Relaxed structures from a DFT study of Zn at the coincidence interface of Rh(111) with Ti-terminated TiN(111)

They can include metastable forms and reference structures, such as a clean host or a free molecule. Learned potentials proposed many of the starting structures, and made any amorphous part.

A slab (N39Rh95Ti52Zn, net moment 8.5 μB), relaxed in r2SCAN with the first 42 atoms held:
187
Lattice="10.7495 0 0 -5.3747 9.3093 0 0 0 33.36" pbc="T T F"
N -0.822 3.368 12.535
N 2.042 4.051 12.544
N -2.903 5.515 12.544
N -0.008 6.21 12.513
N 2.861 6.926 12.535
N -2.062 8.337 12.535
N 0.837 9.066 12.544
N 9.095 0.505 12.559
N 1.25 1.18 12.559
N 4.157 1.887 12.59
N 7.029 2.67 12.59
N 4.915 4.766 12.59
N 5.756 7.637 12.559
Ti 10.742 0.004 13.714
Ti 2.906 0.68 13.732
Ti 5.868 1.401 13.734
Ti 8.7 2.19 13.732
Ti 0.792 2.842 13.739
Ti 3.639 3.526 13.734
Ti 6.594 4.394 13.734
Ti -1.244 5.057 13.727
Ti 1.609 5.716 13.727
Ti 4.495 6.453 13.732
Ti -3.324 7.202 13.739
Ti -0.388 7.858 13.727
Ti 2.509 8.586 13.739
Rh -0.04 1.537 15.825
Rh -0.008 6.21 15.833
Rh 4.056 8.519 15.825
Rh -4.039 8.576 15.825
Rh 8.003 1.464 15.874
Rh 2.625 1.646 15.874
Rh -1.332 3.81 15.857
Rh 1.386 3.95 15.861
Rh -2.662 6.133 15.861
Rh 5.472 6.212 15.874
Rh 2.733 6.264 15.857
Rh 1.253 8.548 15.861
Rh -1.425 8.557 15.857
Rh 5.28 1.582 15.988
Rh 6.731 3.795 15.988
Rh 4.089 3.945 15.988
Ti 10.741 0.005 6.5
Ti 2.886 0.721 6.504
Ti 5.779 1.437 6.508
Ti 8.673 2.153 6.504
Ti 0.819 2.868 6.503
Ti 3.713 3.585 6.508
Ti 6.606 4.3 6.508
Ti -1.249 5.016 6.503
Ti 1.647 5.734 6.503
Ti 4.54 6.449 6.504
Ti -3.317 7.165 6.503
Ti -0.423 7.883 6.503
Ti 2.472 8.599 6.503
N 4.54 0.244 7.633
N 7.434 0.962 7.633
N -0.42 1.676 7.63
N 2.475 2.39 7.633
N 5.367 3.107 7.636
N 8.26 3.824 7.633
N 0.407 4.538 7.63
N 3.3 5.255 7.633
N 6.191 5.971 7.633
N -1.664 6.688 7.63
N 1.233 7.406 7.63
N 4.125 8.121 7.63
N -3.729 8.835 7.63
Ti 9.088 0.484 8.842
Ti 1.235 1.196 8.842
Ti -0.837 3.348 8.843
Ti 2.059 4.058 8.843
Ti -2.905 5.497 8.843
Ti -0.008 6.211 8.838
Ti 2.886 6.925 8.843
Ti 5.778 7.642 8.842
Ti -2.073 8.36 8.843
Ti 0.823 9.077 8.843
Ti 4.13 1.914 8.851
Ti 7.02 2.633 8.851
Ti 4.952 4.776 8.851
N 10.741 0.004 10.096
N 2.889 0.716 10.098
N 5.782 1.44 10.106
N 8.677 2.158 10.098
N 0.825 2.866 10.093
N 3.715 3.581 10.106
N 6.603 4.301 10.106
N -1.249 5.017 10.089
N 1.646 5.733 10.089
N 4.534 6.449 10.098
N -3.321 7.162 10.093
N -0.421 7.882 10.089
N 2.472 8.604 10.093
Ti -0.411 1.68 11.343
Ti 4.117 8.126 11.343
Ti -3.729 8.825 11.343
Ti 4.551 0.238 11.361
Ti 7.446 0.971 11.36
Ti 2.477 2.375 11.359
Ti 5.367 3.107 11.387
Ti 8.26 3.836 11.36
Ti 0.413 4.54 11.352
Ti 3.289 5.249 11.361
Ti 6.177 5.977 11.36
Ti -1.665 6.681 11.352
Ti 1.229 7.411 11.352
Rh 1.328 0.797 18.111
Rh 9.391 0.766 18.112
Rh 0.01 3.123 18.118
Rh 2.68 3.155 18.146
Rh -1.328 5.419 18.137
Rh 6.753 5.413 18.145
Rh 1.34 5.463 18.136
Rh -2.689 7.74 18.116
Rh -0.032 7.749 18.136
Rh 2.66 7.768 18.116
Rh 5.386 7.762 18.119
Rh 3.98 0.771 18.159
Rh 6.678 0.757 18.153
Rh 5.369 3.115 18.194
Rh 8.084 3.077 18.153
Rh 4.039 5.475 18.152
Rh 2.668 0.002 20.316
Rh 5.349 0.004 20.328
Rh 8.05 0.008 20.313
Rh 10.743 0.002 20.311
Rh -1.338 2.321 20.32
Rh 1.341 2.333 20.318
Rh 4.017 2.335 20.336
Rh 6.712 2.322 20.337
Rh -2.682 4.644 20.332
Rh 0.004 4.656 20.322
Rh 2.689 4.677 20.331
Rh 5.377 4.66 20.337
Rh -1.358 6.979 20.323
Rh 1.335 6.996 20.322
Rh 4.031 7.004 20.323
Rh 6.709 6.984 20.32
Rh -0.002 1.543 22.528
Rh 2.68 1.553 22.526
Rh 5.369 1.554 22.53
Rh 8.063 1.554 22.526
Rh -1.343 3.881 22.525
Rh 1.341 3.884 22.523
Rh 4.027 3.885 22.529
Rh 6.718 3.882 22.53
Rh -2.7 6.215 22.527
Rh -0.004 6.211 22.52
Rh 2.693 6.221 22.527
Rh 5.371 6.211 22.528
Rh -4.034 8.539 22.525
Rh -1.351 8.536 22.523
Rh 1.339 8.538 22.52
Rh 4.023 8.544 22.525
Rh 1.341 0.783 24.713
Rh 4.026 0.78 24.698
Rh 6.711 0.781 24.696
Rh 9.398 0.785 24.713
Rh -0.004 3.106 24.709
Rh 2.679 3.109 24.703
Rh 5.369 3.105 24.699
Rh 8.06 3.108 24.703
Rh -1.35 5.434 24.707
Rh 1.339 5.437 24.707
Rh 4.023 5.431 24.709
Rh 6.714 5.43 24.71
Rh -2.691 7.762 24.709
Rh -0.008 7.76 24.701
Rh 2.676 7.766 24.709
Zn 5.368 7.763 24.698
Rh 4.035 6.99 26.835
Rh 6.709 6.989 26.838
Rh 5.372 9.305 26.838
Rh 2.683 0.001 26.854
Rh 5.372 0.003 26.852
Rh 8.062 0.004 26.856
Rh 1.344 2.329 26.862
Rh 4.029 2.33 26.854
Rh 6.716 2.331 26.854
Rh 9.403 2.33 26.862
Rh -0.001 4.659 26.858
Rh 2.688 4.659 26.859
Rh 5.371 4.661 26.854
Rh 8.057 4.658 26.86
Rh -1.347 6.987 26.858
Rh 1.343 6.99 26.858

A slab (N39Rh96Ti52Zn, net moment 9.3 μB), relaxed in r2SCAN with the first 42 atoms held:
188
Lattice="10.7495 0 0 -5.3747 9.3093 0 0 0 33.36" pbc="T T F"
N -0.822 3.368 12.535
N 2.042 4.051 12.544
N -2.903 5.515 12.544
N -0.008 6.21 12.513
N 2.861 6.926 12.535
N -2.062 8.337 12.535
N 0.837 9.066 12.544
N 9.095 0.505 12.559
N 1.25 1.18 12.559
N 4.157 1.887 12.59
N 7.029 2.67 12.59
N 4.915 4.766 12.59
N 5.756 7.637 12.559
Ti 10.742 0.004 13.714
Ti 2.906 0.68 13.732
Ti 5.868 1.401 13.734
Ti 8.7 2.19 13.732
Ti 0.792 2.842 13.739
Ti 3.639 3.526 13.734
Ti 6.594 4.394 13.734
Ti -1.244 5.057 13.727
Ti 1.609 5.716 13.727
Ti 4.495 6.453 13.732
Ti -3.324 7.202 13.739
Ti -0.388 7.858 13.727
Ti 2.509 8.586 13.739
Rh -0.04 1.537 15.825
Rh -0.008 6.21 15.833
Rh 4.056 8.519 15.825
Rh -4.039 8.576 15.825
Rh 8.003 1.464 15.874
Rh 2.625 1.646 15.874
Rh -1.332 3.81 15.857
Rh 1.386 3.95 15.861
Rh -2.662 6.133 15.861
Rh 5.472 6.212 15.874
Rh 2.733 6.264 15.857
Rh 1.253 8.548 15.861
Rh -1.425 8.557 15.857
Rh 5.28 1.582 15.988
Rh 6.731 3.795 15.988
Rh 4.089 3.945 15.988
Zn -0.013 6.205 4.538
Ti 10.742 0.004 6.488
Ti 2.883 0.719 6.496
Ti 5.78 1.435 6.503
Ti 8.678 2.152 6.496
Ti 0.814 2.886 6.492
Ti 3.711 3.585 6.503
Ti 6.608 4.303 6.503
Ti -1.256 5.006 6.53
Ti 1.659 5.732 6.529
Ti 4.538 6.453 6.495
Ti -3.3 7.161 6.492
Ti -0.428 7.895 6.528
Ti 2.46 8.586 6.492
N 4.537 0.254 7.637
N 7.438 0.961 7.625
N -0.416 1.676 7.621
N 2.472 2.388 7.625
N 5.367 3.108 7.633
N 8.252 3.816 7.637
N 0.407 4.539 7.638
N 3.311 5.253 7.637
N 6.191 5.975 7.625
N -1.663 6.688 7.638
N 1.232 7.406 7.638
N 4.124 8.125 7.621
N -3.731 8.832 7.621
Ti 9.089 0.484 8.835
Ti 1.234 1.196 8.835
Ti 4.128 1.912 8.848
Ti 7.022 2.633 8.848
Ti -0.838 3.344 8.845
Ti 2.061 4.057 8.846
Ti 4.951 4.778 8.848
Ti -2.907 5.497 8.846
Ti 2.89 6.926 8.845
Ti 5.778 7.643 8.835
Ti -2.075 8.363 8.845
Ti 0.823 9.079 8.846
Ti -0.008 6.211 8.856
N 10.742 0.004 10.091
N 2.888 0.718 10.097
N 5.782 1.442 10.105
N 8.676 2.155 10.097
N 0.825 2.865 10.091
N 3.716 3.581 10.105
N 6.602 4.3 10.105
N -1.251 5.015 10.092
N 1.649 5.733 10.092
N 4.537 6.449 10.097
N -3.322 7.162 10.091
N -0.423 7.885 10.091
N 2.473 8.605 10.091
Ti -0.411 1.68 11.34
Ti 4.117 8.127 11.341
Ti -3.73 8.825 11.341
Ti 4.551 0.238 11.36
Ti 7.447 0.97 11.358
Ti 2.476 2.375 11.358
Ti 5.367 3.107 11.385
Ti 8.26 3.836 11.36
Ti 0.412 4.539 11.353
Ti 3.289 5.249 11.36
Ti 6.178 5.978 11.358
Ti -1.666 6.682 11.353
Ti 1.229 7.411 11.353
Rh 1.329 0.796 18.114
Rh 6.672 0.759 18.148
Rh 9.39 0.765 18.115
Rh 0.01 3.123 18.119
Rh 2.682 3.154 18.148
Rh -1.328 5.419 18.137
Rh 6.751 5.411 18.148
Rh 1.34 5.463 18.137
Rh -2.689 7.741 18.119
Rh -0.032 7.752 18.137
Rh 2.66 7.769 18.119
Rh 5.386 7.762 18.114
Rh 3.984 0.775 18.154
Rh 5.368 3.108 18.191
Rh 8.081 3.075 18.154
Rh 4.04 5.474 18.154
Rh 2.666 0 20.32
Rh 5.35 0.003 20.331
Rh 8.053 0.006 20.318
Rh 10.743 0.005 20.31
Rh -1.338 2.321 20.32
Rh 1.341 2.333 20.318
Rh 4.016 2.336 20.34
Rh 6.713 2.322 20.34
Rh 8.067 4.644 20.331
Rh 0.005 4.656 20.322
Rh 2.689 4.676 20.331
Rh 5.376 4.664 20.34
Rh -1.357 6.979 20.322
Rh 1.335 6.996 20.322
Rh 4.029 7.002 20.32
Rh 6.712 6.983 20.318
Rh -0.002 1.553 22.525
Rh 2.679 1.553 22.529
Rh 5.369 1.554 22.532
Rh 8.063 1.553 22.529
Rh -1.343 3.881 22.524
Rh 1.34 3.884 22.523
Rh 4.026 3.886 22.532
Rh 6.717 3.883 22.532
Rh -2.691 6.21 22.523
Rh -0.004 6.21 22.519
Rh 2.683 6.215 22.524
Rh 5.371 6.216 22.529
Rh -4.038 8.537 22.525
Rh -1.352 8.535 22.524
Rh 1.339 8.538 22.523
Rh 4.028 8.54 22.526
Rh 1.337 0.779 24.709
Rh 4.023 0.779 24.706
Rh 6.713 0.779 24.705
Rh 9.401 0.78 24.709
Rh -0.004 3.106 24.705
Rh 2.68 3.107 24.705
Rh 5.368 3.107 24.707
Rh 8.057 3.106 24.705
Rh -1.349 5.433 24.703
Rh 1.338 5.436 24.703
Rh 4.025 5.437 24.706
Rh 6.712 5.435 24.705
Rh -2.696 7.76 24.705
Rh -0.008 7.761 24.703
Rh 2.68 7.764 24.705
Rh 5.368 7.763 24.709
Rh -0.002 0.004 26.863
Rh 2.686 0.002 26.861
Rh 5.372 0.003 26.859
Rh 8.059 0.005 26.862
Rh -1.345 2.332 26.861
Rh 1.344 2.331 26.862
Rh 4.029 2.33 26.861
Rh 6.717 2.331 26.861
Rh -2.689 4.658 26.859
Rh -0.001 4.659 26.857
Rh 2.686 4.659 26.859
Rh 5.372 4.658 26.861
Rh -1.346 6.985 26.857
Rh 1.341 6.986 26.857
Rh 4.028 6.987 26.861
Rh 6.715 6.985 26.862

A slab (N39Rh96Ti52Zn, net moment 9.3 μB), relaxed in r2SCAN with the first 42 atoms held:
188
Lattice="10.7495 0 0 -5.3747 9.3093 0 0 0 33.36" pbc="T T F"
N -0.822 3.368 12.535
N 2.042 4.051 12.544
N -2.903 5.515 12.544
N -0.008 6.21 12.513
N 2.861 6.926 12.535
N -2.062 8.337 12.535
N 0.837 9.066 12.544
N 9.095 0.505 12.559
N 1.25 1.18 12.559
N 4.157 1.887 12.59
N 7.029 2.67 12.59
N 4.915 4.766 12.59
N 5.756 7.637 12.559
Ti 10.742 0.004 13.714
Ti 2.906 0.68 13.732
Ti 5.868 1.401 13.734
Ti 8.7 2.19 13.732
Ti 0.792 2.842 13.739
Ti 3.639 3.526 13.734
Ti 6.594 4.394 13.734
Ti -1.244 5.057 13.727
Ti 1.609 5.716 13.727
Ti 4.495 6.453 13.732
Ti -3.324 7.202 13.739
Ti -0.388 7.858 13.727
Ti 2.509 8.586 13.739
Rh -0.04 1.537 15.825
Rh -0.008 6.21 15.833
Rh 4.056 8.519 15.825
Rh -4.039 8.576 15.825
Rh 8.003 1.464 15.874
Rh 2.625 1.646 15.874
Rh -1.332 3.81 15.857
Rh 1.386 3.95 15.861
Rh -2.662 6.133 15.861
Rh 5.472 6.212 15.874
Rh 2.733 6.264 15.857
Rh 1.253 8.548 15.861
Rh -1.425 8.557 15.857
Rh 5.28 1.582 15.988
Rh 6.731 3.795 15.988
Rh 4.089 3.945 15.988
Zn 5.367 3.106 4.522
Ti 10.741 0.004 6.489
Ti 2.894 0.729 6.495
Ti 5.783 1.432 6.538
Ti 8.663 2.154 6.495
Ti 0.824 2.873 6.495
Ti 3.708 3.584 6.538
Ti 6.608 4.305 6.538
Ti -1.256 5.019 6.498
Ti 1.647 5.725 6.498
Ti 4.544 6.438 6.495
Ti -3.315 7.158 6.495
Ti -0.416 7.886 6.498
Ti 2.466 8.6 6.495
N 4.536 0.238 7.634
N 7.442 0.959 7.634
N -0.423 1.677 7.619
N 2.469 2.384 7.635
N 8.267 3.822 7.633
N 0.402 4.538 7.626
N 3.298 5.262 7.633
N 6.189 5.979 7.635
N -1.661 6.691 7.626
N 1.235 7.401 7.626
N 4.125 8.117 7.619
N -3.726 8.836 7.619
N 5.367 3.107 7.657
Ti 9.087 0.484 8.836
Ti 1.235 1.197 8.836
Ti -0.839 3.346 8.837
Ti 2.054 4.059 8.845
Ti -2.902 5.501 8.845
Ti -0.008 6.21 8.834
Ti 2.889 6.923 8.838
Ti 5.779 7.641 8.836
Ti -2.073 8.362 8.838
Ti 0.825 9.072 8.845
Ti 4.13 1.911 8.863
Ti 7.021 2.634 8.863
Ti 4.95 4.777 8.863
N 10.742 0.004 10.093
N 2.886 0.713 10.098
N 5.783 1.44 10.11
N 8.681 2.156 10.098
N 0.824 2.864 10.092
N 3.714 3.581 10.11
N 6.603 4.301 10.11
N -1.248 5.015 10.087
N 1.647 5.734 10.087
N 4.533 6.453 10.098
N -3.322 7.163 10.092
N -0.423 7.881 10.087
N 2.474 8.604 10.092
Ti -0.41 1.68 11.34
Ti 0.413 4.539 11.35
Ti -1.665 6.682 11.35
Ti 1.229 7.41 11.35
Ti 4.117 8.127 11.34
Ti -3.73 8.824 11.34
Ti 4.551 0.237 11.36
Ti 7.446 0.971 11.358
Ti 2.477 2.375 11.358
Ti 5.367 3.107 11.392
Ti 8.261 3.836 11.36
Ti 3.289 5.249 11.36
Ti 6.177 5.977 11.358
Rh 1.329 0.797 18.114
Rh 6.672 0.76 18.148
Rh 9.39 0.766 18.114
Rh 0.009 3.124 18.118
Rh 2.682 3.155 18.148
Rh -1.328 5.42 18.137
Rh 6.751 5.412 18.148
Rh 1.34 5.463 18.137
Rh -2.689 7.742 18.119
Rh -0.032 7.753 18.137
Rh 2.66 7.77 18.118
Rh 5.386 7.763 18.114
Rh 3.983 0.776 18.155
Rh 5.368 3.109 18.191
Rh 8.081 3.076 18.154
Rh 4.04 5.474 18.154
Rh 2.665 0.001 20.32
Rh 5.35 0.004 20.331
Rh 8.052 0.008 20.318
Rh 10.743 0.006 20.309
Rh -1.338 2.322 20.32
Rh 1.341 2.335 20.318
Rh 4.016 2.337 20.34
Rh 6.713 2.324 20.34
Rh -2.683 4.645 20.332
Rh 0.004 4.658 20.323
Rh 2.689 4.677 20.331
Rh 5.376 4.666 20.34
Rh -1.357 6.98 20.323
Rh 1.335 6.998 20.322
Rh 4.028 7.004 20.32
Rh 6.712 6.984 20.318
Rh -0.002 1.555 22.525
Rh 2.679 1.554 22.529
Rh 5.369 1.556 22.532
Rh 8.063 1.555 22.528
Rh -1.344 3.882 22.524
Rh 1.34 3.885 22.523
Rh 4.026 3.887 22.532
Rh 6.717 3.884 22.532
Rh -2.691 6.212 22.523
Rh -0.004 6.212 22.519
Rh 2.683 6.217 22.524
Rh 5.37 6.218 22.528
Rh -4.038 8.539 22.525
Rh -1.352 8.537 22.524
Rh 1.338 8.54 22.523
Rh 4.028 8.542 22.525
Rh 1.336 0.781 24.709
Rh 4.022 0.781 24.706
Rh 6.712 0.781 24.705
Rh 9.4 0.782 24.709
Rh -0.005 3.109 24.705
Rh 2.68 3.109 24.705
Rh 5.368 3.11 24.707
Rh 8.057 3.108 24.705
Rh -1.349 5.435 24.703
Rh 1.338 5.438 24.703
Rh 4.024 5.439 24.706
Rh 6.712 5.437 24.705
Rh -2.696 7.763 24.705
Rh -0.008 7.763 24.703
Rh 2.68 7.766 24.705
Rh 5.367 7.765 24.709
Rh -0.003 0.007 26.864
Rh 2.685 0.004 26.861
Rh 5.372 0.005 26.859
Rh 8.059 0.008 26.861
Rh -1.345 2.335 26.861
Rh 1.343 2.333 26.862
Rh 4.029 2.332 26.86
Rh 6.716 2.334 26.86
Rh -2.689 4.66 26.859
Rh -0.001 4.661 26.857
Rh 2.685 4.661 26.859
Rh 5.371 4.661 26.86
Rh -4.035 6.987 26.861
Rh -1.346 6.987 26.857
Rh 1.34 6.989 26.857
Rh 4.027 6.989 26.861
